Relaxed structures from a DFT study of F on O's site in a stack of orthorhombic Hf0.5Zr0.5O2 between TiN(111) electrodes

They can include metastable forms and reference structures, such as a clean host or a free molecule. Learned potentials proposed many of the starting structures, and made any amorphous part.

A periodic cell (FHf36N60O143Ti80Zr36, net moment 1.7 μB), relaxed in r2SCAN:
356
Lattice="15.1531 0 0 0 10.5307 0 -2.4378 1.1262 24.9902" pbc="T T T"
Ti 11.713 0.116 0.024
Ti 5.606 0.189 0
Ti 8.713 0.171 0.014
Ti 14.694 0.235 0.01
Ti 1.041 2.777 0.029
Ti 10.14 2.802 0.013
Ti 4.046 2.864 0.021
Ti 4.056 8.124 0.022
Ti 10.198 8.125 0.027
Ti 2.6 0.19 0.088
Ti 2.626 5.461 0.104
Ti 1.094 8.087 0.101
N 11.69 3.707 1.05
N 10.173 6.328 1.021
N 4.11 1.096 1.129
N 7.136 1.102 1.058
N 10.199 1.056 1.105
N 13.212 1.088 1.12
N 2.559 3.693 1.144
N 5.606 3.739 1.082
N 8.657 3.713 1.065
N 14.703 3.7 1.118
N 1.047 6.31 1.132
N 13.222 6.332 1.093
N 4.11 6.359 1.138
N 7.132 6.366 1.07
N 5.614 9 1.105
N 8.649 8.965 1.087
N 11.704 8.962 1.125
N 1.073 1.049 1.162
N 2.585 8.97 1.183
N 14.708 8.988 1.154
Ti 8.646 7.215 2.246
Ti 2.586 1.966 2.345
Ti 5.62 1.98 2.278
Ti 8.645 1.95 2.276
Ti 11.701 1.96 2.285
Ti 14.715 1.959 2.345
Ti 1.069 4.579 2.326
Ti 4.114 4.589 2.338
Ti 7.142 4.582 2.26
Ti 10.177 4.602 2.256
Ti 13.194 4.57 2.275
Ti 5.618 7.242 2.272
Ti 11.698 7.226 2.27
Ti 14.71 7.206 2.334
Ti 13.202 9.838 2.331
Ti 4.113 9.852 2.329
Ti 7.142 9.855 2.274
Ti 10.175 9.854 2.32
Ti 2.598 7.221 2.368
Ti 1.078 9.853 2.368
N 5.628 0.22 3.523
N 8.667 0.204 3.515
N 7.148 2.837 3.506
N 10.181 2.833 3.515
N 5.626 5.474 3.519
N 8.669 5.464 3.493
N 11.689 5.457 3.516
N 7.152 8.1 3.509
N 10.183 8.086 3.521
N 2.59 0.198 3.587
N 11.693 0.198 3.55
N 14.71 0.203 3.585
N 1.07 2.828 3.585
N 4.103 2.83 3.561
N 13.199 2.835 3.554
N 2.582 5.449 3.58
N 14.708 5.458 3.567
N 1.069 8.091 3.594
N 4.11 8.091 3.566
N 13.196 8.089 3.56
Ti 7.161 1.049 4.725
Ti 8.676 3.714 4.717
Ti 7.148 6.328 4.713
Ti 10.178 6.358 4.745
Ti 8.667 8.976 4.73
Ti 4.1 1.071 4.795
Ti 10.183 1.093 4.764
Ti 13.18 1.054 4.817
Ti -0.444 3.716 4.798
Ti 2.604 3.714 4.831
Ti 5.621 3.694 4.763
Ti 11.682 3.71 4.79
Ti 1.089 6.335 4.843
Ti 4.099 6.326 4.804
Ti 13.174 6.317 4.791
Ti -0.444 8.979 4.812
Ti 2.607 8.97 4.833
Ti 5.641 8.975 4.765
Ti 11.68 8.971 4.81
Ti 1.081 1.065 4.856
N 8.673 1.94 5.934
N 5.673 1.962 5.945
N 7.161 4.594 5.878
N 10.177 4.56 5.938
N 5.647 7.224 5.94
N 8.669 7.198 5.933
N 10.167 9.834 5.945
N 7.155 9.886 5.915
N -0.46 1.947 6.019
N 2.615 1.922 6.019
N 11.693 1.977 5.977
N 1.075 4.588 6.011
N 4.134 4.558 6.005
N 13.157 4.617 6.007
N -0.467 7.208 6.005
N 2.606 7.188 6.005
N 11.685 7.237 5.974
N 4.139 9.834 5.966
N 1.068 9.852 6.023
N 13.147 9.881 6.021
Ti 7.208 2.883 7.019
Ti 5.704 5.447 7.014
Ti 8.658 5.407 7.049
Ti 7.178 8.136 6.996
Ti 5.625 10.758 7.033
Ti 10.189 2.781 7.121
Ti 13.226 2.893 7.111
Ti -0.488 5.445 7.128
Ti 11.604 5.521 7.09
Ti 4.176 8.11 7.118
Ti 10.183 8.058 7.118
Ti 13.215 8.15 7.104
Ti -0.517 10.712 7.147
Ti 8.668 10.701 7.056
Ti 11.593 10.796 7.115
Ti 1.076 2.834 7.156
Ti 4.194 2.806 7.155
Ti 2.627 5.402 7.172
Ti 1.063 8.098 7.152
Ti 2.661 10.651 7.176
O 5.801 9.032 8.133
O 5.827 3.704 8.19
O 7.138 6.375 8.16
O 1.196 1.125 8.359
O -0.571 3.545 8.45
O 8.689 3.634 8.441
O 1.138 6.414 8.375
O -0.595 8.792 8.45
O 4.226 0.941 8.495
O 9.912 1.033 8.497
O 9.934 6.278 8.472
O 8.688 8.835 8.466
Zr 2.676 2.27 9.555
Zr 10.462 4.476 9.571
Zr 0.75 4.727 9.583
Zr 2.618 7.552 9.575
Zr 10.462 9.761 9.57
Zr 0.716 9.991 9.582
Zr 8.097 1.846 9.723
Zr 13.125 1.716 9.825
Zr 13.106 7.026 9.825
Zr 8.112 7.102 9.771
Zr 4.834 9.65 9.798
Zr 4.93 4.421 9.855
O 6.669 0.586 10.61
O 6.649 3.165 10.72
O 11.746 3.196 10.691
O 6.666 5.831 10.698
O 6.615 8.432 10.698
O 11.721 8.465 10.706
O 11.717 0.558 10.817
O 11.717 5.825 10.789
O 1.791 0.719 11.006
O 1.38 3.274 10.986
O -0.802 5.551 11.027
O 1.782 5.979 11.035
O 1.318 8.556 11.025
O 9.212 3.116 11.11
O 9.185 5.763 11.074
O -0.802 10.799 11.072
O 9.182 11.026 11.083
O 4.013 2.895 11.169
O 9.18 8.367 11.172
O 3.958 8.15 11.254
O -1.106 2.785 11.442
O 14.003 8.036 11.485
O 4.395 10.692 11.607
O 4.403 5.416 11.659
Hf 7.748 9.735 11.929
Hf 5.546 1.791 12.004
Hf 10.58 1.834 12.042
Hf 12.923 4.403 12.021
Hf 7.763 4.462 11.959
Hf 5.526 7.073 12.021
Hf 10.595 7.097 12.053
Hf 12.909 9.675 12.052
Hf 0.495 1.782 12.207
Hf 2.719 4.435 12.177
Hf 0.482 7.053 12.22
Hf 2.714 9.694 12.162
O 6.913 0.655 13.233
O 6.474 8.559 13.25
O 11.915 0.609 13.312
O 6.477 3.287 13.254
O 11.538 3.252 13.27
O 6.915 5.92 13.263
O 11.925 5.873 13.277
O 11.526 8.519 13.289
O 1.45 3.153 13.475
O 1.791 5.787 13.501
O 1.446 8.417 13.493
O 1.789 11.058 13.49
O 8.875 3.972 13.732
O 8.859 9.254 13.745
O 9.548 1.345 13.789
O 9.549 6.604 13.785
O -0.587 1.259 13.915
O 4.559 1.395 13.915
O 3.794 3.94 13.939
O -1.236 3.957 13.854
O -0.586 6.519 13.927
O 4.562 6.668 13.944
O -1.238 9.231 13.871
O 3.789 9.217 13.947
Zr 7.856 2.223 14.555
Zr 12.91 2.184 14.605
Zr 10.541 4.819 14.572
Zr 5.483 4.853 14.558
Zr 7.855 7.492 14.55
Zr 12.92 7.462 14.607
Zr 5.477 10.114 14.554
Zr 10.517 10.086 14.588
Zr 2.863 2.153 14.73
Zr 2.856 7.422 14.736
Zr 0.42 4.769 14.754
Zr 0.424 10.042 14.755
O 6.895 0.82 15.842
O 6.513 3.466 15.839
O 11.909 6.086 15.835
O 6.501 8.729 15.841
O 11.911 0.825 15.899
O 11.551 3.451 15.854
O 6.9 6.086 15.851
O 11.55 8.726 15.868
O 1.799 0.835 16.009
O 1.467 3.462 16.033
O 1.8 6.103 16.018
O 1.458 8.729 16.043
O 8.907 2.787 16.329
O 8.903 8.062 16.316
O -1.182 2.774 16.379
O 4.479 5.404 16.368
O 9.53 5.4 16.351
O -1.201 8.039 16.402
O 4.477 10.674 16.366
O 9.519 10.676 16.368
O 3.857 2.782 16.461
O -0.584 5.416 16.483
O 3.854 8.05 16.463
O -0.59 10.68 16.487
Hf 5.54 1.868 17.101
Hf 10.537 1.861 17.132
Hf 7.865 4.495 17.117
Hf 12.907 4.48 17.131
Hf 5.538 7.132 17.094
Hf 10.556 7.139 17.091
Hf 7.853 9.763 17.114
Hf 2.841 4.519 17.223
Hf 2.847 9.78 17.22
Hf 12.893 9.759 17.169
Hf 0.456 1.871 17.255
Hf 0.453 7.14 17.264
O 11.896 5.862 18.341
O 6.527 3.207 18.4
O 11.554 3.223 18.403
O 6.869 5.848 18.421
O 6.534 8.472 18.414
O 11.545 8.482 18.424
O 6.871 11.117 18.43
O 1.781 5.789 18.524
O 1.795 11.064 18.514
O 11.885 11.114 18.47
O 1.477 3.162 18.59
O 1.488 8.425 18.596
O 4.489 1.325 18.797
O 4.481 6.591 18.779
O 9.51 6.593 18.816
O 9.517 1.345 18.885
O -1.229 3.946 18.897
O 3.866 3.943 18.931
O 8.862 3.944 18.89
O -1.213 9.218 18.894
O 3.873 9.21 18.931
O 8.882 9.232 18.865
O -0.583 1.312 18.988
O -0.588 6.574 18.993
Zr 10.552 4.834 19.606
Zr 7.878 2.205 19.727
Zr 12.903 2.199 19.712
Zr 5.501 4.842 19.669
Zr 7.893 7.439 19.684
Zr 12.891 7.463 19.693
Zr 5.495 10.116 19.685
Zr 10.493 10.098 19.728
Zr 2.926 2.148 19.77
Zr 0.414 4.783 19.788
Zr 2.945 7.408 19.777
Zr 0.437 10.048 19.771
O 11.828 6.04 20.864
O 6.482 3.525 21.005
O 11.476 3.473 21.004
O 1.77 6.195 21.049
O 1.782 11.461 21.04
O 4.258 5.744 21.117
O 6.816 6.13 21.091
O 6.483 8.764 21.068
O 11.519 8.751 21.062
O 4.255 10.995 21.136
O 6.791 11.404 21.089
O 11.951 11.399 21.119
O 1.457 3.574 21.245
O 1.454 8.834 21.25
O 9.415 5.581 21.287
O 8.99 8.198 21.295
O -1.187 2.935 21.381
O 3.913 3.064 21.445
O -1.175 8.22 21.35
O 3.907 8.317 21.445
O 9.465 10.878 21.375
O 8.89 2.901 21.467
O -0.658 5.523 21.479
O -0.6 10.785 21.463
Hf 7.945 9.774 22.137
Hf 0.371 1.921 22.187
Hf 5.389 1.965 22.196
Hf 7.939 4.594 22.174
Hf 12.86 4.56 22.218
Hf 2.89 4.732 22.243
Hf 10.462 7.117 22.186
Hf 0.357 7.184 22.184
Hf 5.402 7.202 22.209
Hf 12.921 9.852 22.179
Hf 2.885 9.956 22.238
Hf 10.526 2.015 22.288
F 12.523 6.563 22.948
O 12.174 2.997 23.59
O 4.571 5.695 23.62
O 6.292 3.044 23.685
O 1.612 5.769 23.656
O 1.616 11.042 23.651
O 10.853 11.027 23.724
O 4.691 11.09 23.657
O 12.368 8.726 23.773
O 7.725 11.001 23.767
O 0.175 3.046 23.859
O 0.142 8.317 23.851
Ti 10.782 3.939 24.946
Ti 4.695 4.027 24.936
Ti 6.162 6.602 24.928
Ti 9.271 6.574 24.905
Ti 12.248 6.572 24.928
Ti 4.651 9.297 24.941
Ti 10.79 9.252 24.942
Ti 3.184 6.61 24.967
